Relaxed point defects in ZrTa8Ni18 (I4/mmm)

Each is one defect in a periodic cell, named by the atoms that it adds and removes. Nearby atoms may have rearranged, and its site needn't be the most stable one. Unless it was free, the lattice is the bulk crystal's, which may come from another functional.

One Zr vacancy (Ni54Ta24Zr2), relaxed in r2SCAN:
80
Lattice="-9.4717 0 0 4.7359 4.7359 11.7773 0 18.9434 23.5546" pbc="T T T"
Ta -6.368 0 0
Ta -3.103 0 0
Ni -6.349 3.122 5.215
Ni -3.122 3.122 5.215
Ni 0 3.152 5.233
Ni -7.888 4.736 6.544
Ni -4.736 4.736 6.527
Ni -1.584 4.736 6.544
Ta -6.298 3.174 7.852
Ta -3.174 3.174 7.852
Ta 0 3.162 7.86
Ta -6.298 6.298 7.852
Ta -3.174 6.298 7.852
Ta 0 6.31 7.86
Ni -4.736 4.736 9.1
Ni -1.558 4.736 9.159
Ni 1.558 4.736 9.159
Ni -6.234 6.234 10.491
Ni -3.238 6.234 10.491
Ni 0 6.322 10.483
Ta -4.736 7.839 11.777
Ta -1.616 7.856 11.777
Ta 1.616 7.856 11.777
Ni 0 9.472 13.037
Ni -3.238 6.234 13.063
Ni 3.238 6.234 13.063
Ni 0 6.322 13.072
Ni -6.322 9.472 13.072
Ni -3.15 9.472 13.072
Ni -1.67 7.801 14.367
Ni 1.67 7.801 14.367
Ni -4.736 7.914 14.396
Ni -4.736 11.029 14.396
Ni -7.801 11.142 14.367
Ni -1.67 11.142 14.367
Zr 0 9.472 15.643
Ta -6.31 9.472 15.695
Ta -3.162 9.472 15.695
Ni -4.736 11.055 17.01
Ni -1.614 11.085 16.993
Ni 1.614 11.085 16.993
Ni -6.349 12.594 18.339
Ni -3.122 12.594 18.339
Ni 0 12.624 18.322
Ta -1.574 14.208 19.637
Ta 1.574 14.208 19.637
Zr -4.736 14.208 19.689
Ni 0 12.65 20.936
Ni 0 15.765 20.936
Ni -3.065 12.537 20.965
Ni 3.065 12.537 20.965
Ni -6.406 15.878 20.965
Ni -3.065 15.878 20.965
Ni -4.736 14.208 22.294
Ni -1.586 14.208 22.26
Ni 1.586 14.208 22.26
Ni -7.974 17.446 22.269
Ni -4.736 17.357 22.26
Ni -1.498 17.446 22.269
Ta -3.12 15.823 23.555
Ta 0 15.84 23.555
Ta 3.12 15.823 23.555
Ni -4.736 17.357 24.849
Ni -1.498 17.446 24.841
Ni 1.498 17.446 24.841
Ni -6.294 18.943 26.173
Ni -3.178 18.943 26.173
Ni 0 18.943 26.232
Ta -4.736 17.369 27.472
Ta -1.562 17.381 27.48
Ta 1.562 17.381 27.48
Ta -4.736 20.517 27.472
Ta -1.562 20.505 27.48
Ta 1.562 20.505 27.48
Ni -3.152 18.943 28.788
Ni 0 18.943 28.805
Ni 3.152 18.943 28.788
Ni -4.736 20.527 30.099
Ni -1.614 20.557 30.117
Ni 1.614 20.557 30.117

One Ta vacancy (Ni54Ta23Zr3, net moment 0.9 μB), relaxed in r2SCAN:
80
Lattice="-9.4717 0 0 4.7359 4.7359 11.7773 0 18.9434 23.5546" pbc="T T T"
Ta -7.86 1.612 3.916
Ni -3.18 3.137 5.219
Ni -0.019 3.116 5.24
Ni -6.272 3.2 5.209
Ni -4.697 4.775 6.544
Ni -7.917 4.716 6.554
Ni -1.599 4.711 6.554
Ta -6.289 3.183 7.852
Ta -6.323 6.295 7.859
Ta -0.017 6.298 7.871
Ni -4.686 4.785 9.143
Ni -1.619 4.706 9.168
Ni 1.548 4.724 9.178
Ni -0.037 6.308 10.487
Ni -6.441 6.399 10.502
Ni -3.03 6.442 10.473
Ta -1.585 4.746 11.781
Zr -4.698 4.774 11.752
Ta -4.726 7.887 11.781
Ta 1.432 7.912 11.828
Ni -1.51 7.962 11.778
Ni -0.034 6.287 13.106
Ni 3.091 6.328 13.065
Ni -3.056 6.416 13.062
Ni -6.385 9.429 13.088
Ni -3.184 9.438 13.106
Ni -1.594 7.878 14.33
Ni 1.65 7.789 14.409
Ni -4.778 7.86 14.4
Ni -4.754 11.016 14.394
Ni -1.683 11.122 14.409
Ni -7.776 11.168 14.387
Zr 0.019 9.491 15.51
Ta -3.173 9.458 15.703
Ta 3.152 9.46 15.709
Ta -3.181 12.625 15.712
Ta -0.012 12.624 15.709
Ni -4.756 11.044 17.018
Ni -1.599 11.027 16.996
Ni 1.617 11.089 16.996
Ni -6.332 12.612 18.328
Ni -3.123 12.552 18.324
Ni -0.025 12.609 18.331
Ta 1.596 11.068 19.638
Zr -4.718 14.226 19.621
Ta -1.585 14.195 19.646
Ta 1.562 14.191 19.648
Ni -3.155 12.578 20.935
Ni -0.03 12.589 20.945
Ni -6.366 15.789 20.935
Ni 3.185 12.657 20.999
Ni -3.098 15.846 20.953
Ni -0.012 15.755 20.955
Ni -1.633 14.143 22.274
Ni 1.572 14.17 22.264
Ni -4.688 14.256 22.303
Ni -7.809 17.238 22.28
Ni -4.801 17.31 22.274
Ni -1.599 17.345 22.258
Ta 3.176 15.64 23.606
Ta -3.148 15.796 23.579
Ta -0.004 15.754 23.557
Ta -3.19 18.939 23.557
Ni 1.592 17.299 24.842
Ni -4.778 17.295 24.866
Ni -1.542 17.402 24.858
Ni -6.348 18.901 26.177
Ni -3.192 18.926 26.171
Ni 0.068 19.012 26.187
Ta -1.551 17.392 27.487
Ta -4.75 20.507 27.48
Ta -1.583 20.498 27.489
Ni -3.164 18.924 28.795
Ni 3.116 18.925 28.795
Ni 0.043 18.987 28.765
Ni -4.756 20.498 30.108
Ni -1.656 20.557 30.102
Ni 1.669 20.613 30.096
Ta -3.177 22.093 31.414
Ta -0.013 22.095 31.423

One Ni vacancy (Ni53Ta24Zr3), relaxed in r2SCAN:
80
Lattice="-9.4717 0 0 4.7359 4.7359 11.7773 0 18.9434 23.5546" pbc="T T T"
Ni -6.384 3.088 5.218
Ni -3.088 3.088 5.218
Ni 0 3.159 5.218
Ni -7.87 4.736 6.536
Ni -1.601 4.736 6.536
Ni -4.736 4.736 6.576
Ta 0 3.165 7.836
Ta -6.308 3.164 7.857
Ta -3.164 3.164 7.857
Ta -6.308 6.308 7.857
Ta -3.164 6.308 7.857
Ni -4.736 4.736 9.17
Ni -1.575 4.736 9.153
Ni 1.575 4.736 9.153
Ni -6.308 6.308 10.489
Ni -3.164 6.308 10.489
Ni 0 6.332 10.458
Ta -1.573 4.736 11.771
Ta 1.573 4.736 11.771
Ta -7.9 7.9 11.761
Ta -4.736 7.899 11.771
Ta -1.572 7.9 11.761
Ni 0 9.472 13.047
Ni 0 6.317 13.079
Ni -3.064 6.407 13.081
Ni 3.064 6.407 13.081
Ni -6.317 9.472 13.079
Ni -3.155 9.472 13.079
Ni -4.736 7.862 14.382
Ni -1.588 7.884 14.403
Ni 1.588 7.884 14.403
Ni -7.884 11.06 14.403
Ni -4.736 11.082 14.382
Ni -1.588 11.06 14.403
Ta -6.31 9.472 15.698
Ta -3.162 9.472 15.698
Zr 0 9.472 15.733
Ni -4.736 11.049 16.996
Ni -1.648 11.119 16.995
Ni 1.648 11.119 16.995
Ni -6.345 12.599 18.311
Ni -3.127 12.599 18.311
Ni 0 12.606 18.314
Ta -4.736 11.042 19.613
Ta -7.901 14.208 19.613
Zr -4.736 14.208 19.625
Ta -1.57 14.208 19.613
Ni -3.104 12.576 20.931
Ni 0 12.633 20.93
Ni 3.104 12.576 20.931
Ni -6.368 15.839 20.931
Ni -3.104 15.839 20.931
Ni 0 15.782 20.93
Ni -1.596 14.208 22.235
Ni 1.596 14.208 22.235
Ni -4.736 17.348 22.235
Ni -4.736 14.208 22.253
Ni -7.9 17.372 22.266
Ni -1.572 17.372 22.266
Ta -6.308 15.78 23.538
Ta -3.164 15.78 23.538
Ta 0 15.78 23.548
Zr 0 18.943 23.776
Ni -1.671 17.272 24.859
Ni 1.671 17.272 24.859
Ni -4.736 17.362 24.856
Ni -6.346 18.943 26.16
Ni -3.126 18.943 26.16
Ta -1.56 17.383 27.445
Ta 1.56 17.383 27.445
Ta -1.56 20.504 27.445
Ta 1.56 20.504 27.445
Ta -4.736 17.369 27.475
Ta -4.736 20.517 27.475
Ni 0 18.943 28.689
Ni -3.159 18.943 28.773
Ni 3.159 18.943 28.773
Ni -4.736 20.545 30.091
Ni -1.609 20.552 30.088
Ni 1.609 20.552 30.088
